Relaxed structures: Fd-3m C(110) on P3121 GeO2(10-11)

4 cells of C(110) on 1 of GeO2(10-11), with [1-10] along [1-210]; the film is strained by −0.5% and −2.1% in the plane and +0.2% along its normal. The learned potential PET-MAD placed the film on the substrate, for up to three pairs of terminations. DFT then relaxed up to 6 Å on each side of the interface, with the rest of the substrate held and the rest of the film rigid, and the same atoms of each slab alone.

The strained slab of Fd-3m C(110) alone (C88H8), relaxed in r2SCAN+rVV10:
96
Lattice="4.9275 0 0 -2.4637 7.081 0 0 0 26.88" pbc="T T F"
C 1.595 2.211 6.78
C 4.058 2.212 6.78
C 0.362 2.9 6.781
C 2.826 2.901 6.782
C -0.862 5.753 6.782
C 1.602 5.752 6.782
C -2.094 6.441 6.783
C 0.37 6.44 6.783
C 2.83 0.376 7.849
C 1.599 1.196 7.847
C 4.062 1.195 7.847
C 0.368 3.917 7.848
C 2.833 3.918 7.849
C -0.862 4.737 7.85
C 1.6 4.737 7.85
C 0.367 0.376 7.85
C 1.597 2.115 9.141
C 4.061 2.115 9.141
C 0.365 2.999 9.143
C 2.829 2.998 9.143
C -0.868 5.657 9.143
C 1.596 5.657 9.143
C -2.1 6.539 9.144
C 0.364 6.539 9.144
C 0.364 0.344 10.397
C 2.828 0.344 10.397
C 1.596 1.23 10.397
C 4.059 1.23 10.397
C 0.364 3.885 10.397
C 2.828 3.885 10.397
C -0.868 4.771 10.397
C 1.596 4.771 10.397
C 1.596 2.114 11.658
C 4.059 2.114 11.658
C 0.364 3 11.658
C 2.828 3 11.658
C -0.868 5.655 11.658
C 1.596 5.655 11.658
C -2.1 6.541 11.658
C 0.364 6.541 11.658
C 0.364 0.344 12.919
C 2.828 0.344 12.919
C 1.596 1.23 12.919
C 4.059 1.23 12.919
C 0.364 3.885 12.919
C 2.828 3.885 12.919
C -0.868 4.771 12.919
C 1.596 4.771 12.919
C 1.596 2.114 14.179
C 4.059 2.114 14.179
C 0.364 3 14.18
C 2.828 3 14.18
C -0.868 5.655 14.179
C 1.596 5.655 14.179
C -2.1 6.541 14.18
C 0.364 6.541 14.18
C 0.364 0.344 15.44
C 2.828 0.344 15.44
C 1.596 1.23 15.441
C 4.059 1.23 15.441
C 0.364 3.885 15.44
C 2.828 3.885 15.44
C -0.868 4.771 15.441
C 1.596 4.771 15.441
C 1.596 2.114 16.696
C 4.059 2.114 16.696
C 0.364 3.001 16.696
C 2.828 3.001 16.696
C -0.868 5.655 16.696
C 1.596 5.655 16.696
C -2.1 6.542 16.696
C 0.364 6.542 16.696
C 0.364 0.347 17.953
C 2.828 0.347 17.953
C 1.596 1.228 17.953
C 4.059 1.228 17.953
C 0.364 3.887 17.953
C 2.828 3.887 17.953
C -0.868 4.768 17.953
C 1.596 4.768 17.953
C 1.596 2.13 19.185
C 4.06 2.13 19.185
C 0.364 2.985 19.184
C 2.828 2.985 19.184
C -0.868 5.671 19.185
C 1.596 5.671 19.185
C -2.1 6.526 19.184
C 0.364 6.526 19.184
H 0.366 0.046 20.095
H 2.829 0.046 20.095
H 1.597 1.529 20.095
H 4.061 1.529 20.095
H 0.366 3.586 20.095
H 2.829 3.586 20.095
H -0.866 5.07 20.095
H 1.597 5.07 20.095
